Relaxed structures from a DFT study of Cu on Si's site in SiC (P63mc); 4H polytype, on the hexagonal site of Si

They can include metastable forms, forms that only their symmetry keeps from distorting, and reference structures, such as a clean host or a free molecule. Many lattices were held, and may come from another functional. Learned potentials proposed many of the starting structures, and made any amorphous part.

A supercell with the defect (80 C, 1 Cu and 79 Si atoms, net moment 3 μB), relaxed in HSE06:
160
Lattice="-6.1558 10.6622 0 7.6948 -2.6655 -10.0772 -12.3116 -5.3311 0" pbc="T T T"
C -6.156 -5.33 -8.19
C -3.077 -5.33 -8.19
C -7.695 -2.665 -8.189
C -4.616 -2.664 -8.19
C -1.538 -2.664 -8.189
C 1.539 -2.664 -8.187
C 4.617 -2.665 -8.189
C -9.234 0 -8.187
C -6.158 0 -8.19
C -3.076 0.001 -8.189
C 0.001 0 -8.187
C 3.077 0.001 -8.19
C -10.773 2.665 -8.189
C -7.697 2.664 -8.19
C -4.622 2.663 -8.18
C -1.533 2.664 -8.18
C 1.541 2.666 -8.187
C -6.154 5.333 -8.189
C -3.077 5.338 -8.18
C 0.001 5.332 -8.187
Si -4.617 -6.221 -7.562
Si -6.157 -3.553 -7.562
Si -3.077 -3.553 -7.562
Si 0 -3.554 -7.558
Si -7.696 -0.889 -7.558
Si -4.618 -0.885 -7.565
Si -1.539 -0.888 -7.558
Si 1.538 -0.888 -7.557
Si 4.614 -0.889 -7.564
Si -9.236 1.777 -7.558
Si -6.161 1.775 -7.556
Si -3.078 1.778 -7.559
Si 0.003 1.775 -7.554
Si 3.078 1.777 -7.558
Si -7.693 4.441 -7.565
Si -4.617 4.443 -7.559
Si -1.539 4.443 -7.558
Si 1.539 4.442 -7.557
Si -3.078 7.113 -7.554
Si -0.001 7.109 -7.558
C -7.703 -6.223 -5.672
C -9.234 -3.554 -5.662
C -6.158 -3.553 -5.668
C -3.078 -3.553 -5.668
C -10.774 -0.889 -5.662
C -7.696 -0.889 -5.662
C -4.618 -0.88 -5.673
C -1.541 -0.889 -5.662
C 1.536 -0.889 -5.662
C -12.313 1.778 -5.662
C -9.236 1.777 -5.662
C -6.159 1.776 -5.662
C -3.079 1.778 -5.663
C 0 1.776 -5.66
C -10.774 4.441 -5.668
C -7.689 4.439 -5.673
C -4.617 4.443 -5.663
C -1.539 4.443 -5.662
C -6.157 7.108 -5.662
C -3.08 7.109 -5.66
Si -6.156 -5.33 -5.054
Si -4.617 -2.664 -5.055
Si -9.234 5.332 -5.055
Si -7.695 -2.666 -5.039
Si -1.54 -2.665 -5.039
Si -9.234 0.001 -5.039
Si -6.157 0 -5.041
Si -3.078 0.002 -5.04
Si -0.001 0 -5.039
Si 3.077 0 -5.04
Si -10.773 2.667 -5.039
Si -7.696 2.666 -5.041
Si -4.617 2.666 -5.041
Si -1.538 2.667 -5.04
Si 1.539 2.666 -5.038
Si -6.155 5.332 -5.04
Si -3.077 5.332 -5.04
Si 0 5.332 -5.039
Si -4.618 7.998 -5.038
Si -1.539 7.998 -5.038
C -4.616 -2.545 -3.192
C -6.159 0.008 -3.151
C -3.073 0.01 -3.15
C -7.688 2.658 -3.151
C -12.416 5.27 -3.191
C -9.129 5.271 -3.192
C -6.143 5.33 -3.15
C -9.246 -5.332 -3.15
C -10.774 -2.666 -3.148
C -7.699 -2.664 -3.148
C -12.311 -0.002 -3.149
C -9.235 -0.002 -3.149
C -0.003 0 -3.149
C -13.857 2.655 -3.149
C -10.773 2.66 -3.148
C -4.616 2.665 -3.15
C -1.538 2.668 -3.15
C -3.076 5.328 -3.15
C -7.691 7.998 -3.149
C -4.616 7.996 -3.148
Si -10.778 -4.442 -2.519
Si -7.705 -4.437 -2.514
Si -12.311 -1.776 -2.52
Si -9.236 -1.777 -2.519
Si -6.167 -1.775 -2.512
Si -3.065 -1.77 -2.515
Si -13.85 0.883 -2.519
Si -10.773 0.886 -2.52
Si -7.698 0.886 -2.516
Si -4.615 0.889 -2.52
Si -1.536 0.893 -2.519
Si -12.31 3.542 -2.514
Si -9.237 3.542 -2.512
Si -15.389 3.554 -2.52
Si -6.153 3.555 -2.52
Si -3.077 3.553 -2.52
Cu -10.772 6.22 -2.526
Si -7.682 6.225 -2.514
Si -4.609 6.22 -2.519
Si -6.153 8.886 -2.519
C -10.774 -4.442 -0.623
C -12.31 -1.777 -0.624
C -9.233 -1.777 -0.623
C -6.157 -1.773 -0.621
C -13.85 0.886 -0.624
C -10.771 0.888 -0.623
C -7.694 0.888 -0.622
C -4.616 0.889 -0.623
C -1.537 0.89 -0.624
C -12.313 3.549 -0.621
C -9.23 3.55 -0.622
C -15.389 3.554 -0.624
C -6.155 3.554 -0.623
C -3.077 3.554 -0.624
C -13.856 6.22 -0.621
C -7.688 6.22 -0.621
C -4.613 6.22 -0.623
C -9.229 8.889 -0.622
C -6.154 8.885 -0.623
C -10.771 6.22 -0.505
Si -10.773 -2.666 -0.003
Si -7.695 -2.666 -0.001
Si -12.311 -0.001 -0.003
Si -9.234 -0.001 -0.001
Si -6.156 0.001 0
Si -3.077 0.001 -0.002
Si -0.001 -0.001 -0.002
Si -13.853 2.662 -0.003
Si -10.772 2.665 -0.001
Si -7.693 2.663 0
Si -4.617 2.665 -0.003
Si -1.539 2.666 -0.003
Si -15.393 5.329 -0.002
Si -12.323 5.324 -0.001
Si -9.223 5.324 0
Si -6.152 5.33 -0.001
Si -3.078 5.329 -0.002
Si -10.772 8.008 0.001
Si -7.694 7.996 0
Si -4.617 7.995 -0.001

A supercell with the defect (80 C, 1 Cu and 79 Si atoms, net moment 1 μB), relaxed in HSE06:
160
Lattice="-6.1558 10.6622 0 7.6948 -2.6655 -10.0772 -12.3116 -5.3311 0" pbc="T T T"
Si -4.625 2.658 -10.073
Si -1.532 2.659 -10.073
C -6.155 -5.33 -8.19
C -3.077 -5.33 -8.19
C -7.694 -2.665 -8.189
C -4.616 -2.664 -8.19
C -1.537 -2.665 -8.188
C 1.54 -2.664 -8.187
C 4.618 -2.664 -8.189
C -9.233 0 -8.188
C -6.159 0 -8.19
C -3.075 0.001 -8.19
C 0.002 0 -8.186
C 3.078 0.002 -8.19
C -10.773 2.666 -8.189
C -7.697 2.664 -8.19
C -4.624 2.661 -8.176
C -1.53 2.662 -8.176
C 1.542 2.666 -8.186
C -6.154 5.332 -8.189
C -3.076 5.337 -8.18
C 0.001 5.332 -8.187
Si -4.617 -6.22 -7.562
Si -6.157 -3.553 -7.562
Si -3.077 -3.553 -7.562
Si 0 -3.554 -7.558
Si -7.696 -0.889 -7.559
Si -4.618 -0.884 -7.567
Si -1.539 -0.888 -7.558
Si 1.539 -0.888 -7.558
Si 4.615 -0.888 -7.563
Si -9.236 1.777 -7.558
Si -6.161 1.775 -7.555
Si -3.078 1.778 -7.557
Si 0.005 1.775 -7.552
Si 3.079 1.777 -7.558
Si -7.693 4.441 -7.565
Si -4.617 4.441 -7.558
Si -1.538 4.442 -7.557
Si 1.539 4.443 -7.557
Si -3.077 7.113 -7.555
Si 0 7.109 -7.558
C -7.702 -6.223 -5.671
C -9.235 -3.555 -5.662
C -6.159 -3.554 -5.667
C -3.078 -3.554 -5.668
C -10.774 -0.89 -5.662
C -7.698 -0.89 -5.662
C -4.619 -0.879 -5.676
C -1.541 -0.889 -5.662
C 1.536 -0.889 -5.662
C -12.313 1.777 -5.662
C -9.237 1.776 -5.662
C -6.16 1.776 -5.661
C -3.079 1.777 -5.661
C 0.001 1.775 -5.658
C -10.775 4.441 -5.667
C -7.691 4.439 -5.672
C -4.618 4.442 -5.662
C -1.54 4.442 -5.661
C -6.158 7.108 -5.662
C -3.08 7.108 -5.661
Si -4.617 -2.663 -5.062
Si -9.237 5.332 -5.054
Si -6.155 -5.331 -5.048
Si -7.695 -2.666 -5.039
Si -1.54 -2.666 -5.039
Si -9.235 0 -5.039
Si -6.158 -0.001 -5.043
Si -3.078 0.001 -5.04
Si -0.001 -0.001 -5.038
Si 3.077 0 -5.039
Si -10.774 2.666 -5.038
Si -7.697 2.666 -5.041
Si -4.618 2.665 -5.04
Si -1.539 2.666 -5.039
Si 1.54 2.665 -5.038
Si -6.156 5.331 -5.04
Si -3.078 5.331 -5.04
Si 0 5.332 -5.039
Si -4.618 7.997 -5.039
Si -1.54 7.997 -5.038
C -4.609 -2.53 -3.205
C -6.156 0.006 -3.152
C -3.072 0.011 -3.15
C -7.689 2.659 -3.151
C -12.412 5.271 -3.185
C -9.135 5.28 -3.19
C -9.245 -5.332 -3.15
C -10.774 -2.666 -3.148
C -7.7 -2.666 -3.148
C -12.311 -0.001 -3.149
C -9.236 -0.001 -3.149
C -0.002 0 -3.148
C -13.857 2.653 -3.15
C -10.775 2.662 -3.148
C -4.616 2.665 -3.15
C -1.538 2.668 -3.149
C -6.145 5.331 -3.15
C -3.077 5.328 -3.15
C -7.69 7.998 -3.148
C -4.616 7.997 -3.149
Si -10.777 -4.442 -2.519
Si -7.703 -4.44 -2.511
Si -12.311 -1.776 -2.52
Si -9.236 -1.777 -2.518
Si -6.17 -1.778 -2.51
Si -3.06 -1.768 -2.514
Si -13.85 0.883 -2.52
Si -10.773 0.887 -2.519
Si -7.699 0.886 -2.516
Si -4.614 0.889 -2.519
Si -1.535 0.894 -2.519
Si -12.314 3.546 -2.514
Si -9.239 3.546 -2.51
Si -15.388 3.554 -2.521
Si -6.153 3.555 -2.519
Si -3.077 3.554 -2.52
Cu -10.777 6.216 -2.513
Si -7.683 6.227 -2.511
Si -4.609 6.221 -2.519
Si -6.152 8.887 -2.519
C -10.774 -4.442 -0.624
C -12.31 -1.777 -0.625
C -9.233 -1.777 -0.623
C -6.156 -1.775 -0.621
C -13.85 0.886 -0.624
C -10.771 0.888 -0.623
C -7.694 0.887 -0.622
C -4.616 0.889 -0.623
C -1.537 0.89 -0.624
C -12.314 3.549 -0.621
C -15.389 3.553 -0.625
C -9.23 3.55 -0.62
C -6.154 3.554 -0.623
C -3.077 3.554 -0.624
C -13.854 6.219 -0.62
C -7.689 6.22 -0.62
C -4.613 6.22 -0.623
C -9.23 8.888 -0.622
C -6.154 8.885 -0.623
C -10.774 6.212 -0.507
Si -10.773 -2.666 -0.003
Si -7.695 -2.667 0
Si -12.311 -0.001 -0.003
Si -9.234 -0.001 -0.001
Si -6.155 0.001 0
Si -3.077 0.001 -0.002
Si -0.001 -0.001 -0.002
Si -13.853 2.663 -0.003
Si -10.773 2.665 -0.001
Si -7.693 2.664 0
Si -4.617 2.665 -0.003
Si -1.538 2.666 -0.003
Si -15.393 5.329 -0.002
Si -6.153 5.33 0
Si -3.077 5.329 -0.002
Si -10.772 8.003 0
Si -7.694 7.996 0.001
Si -4.616 7.996 -0.001
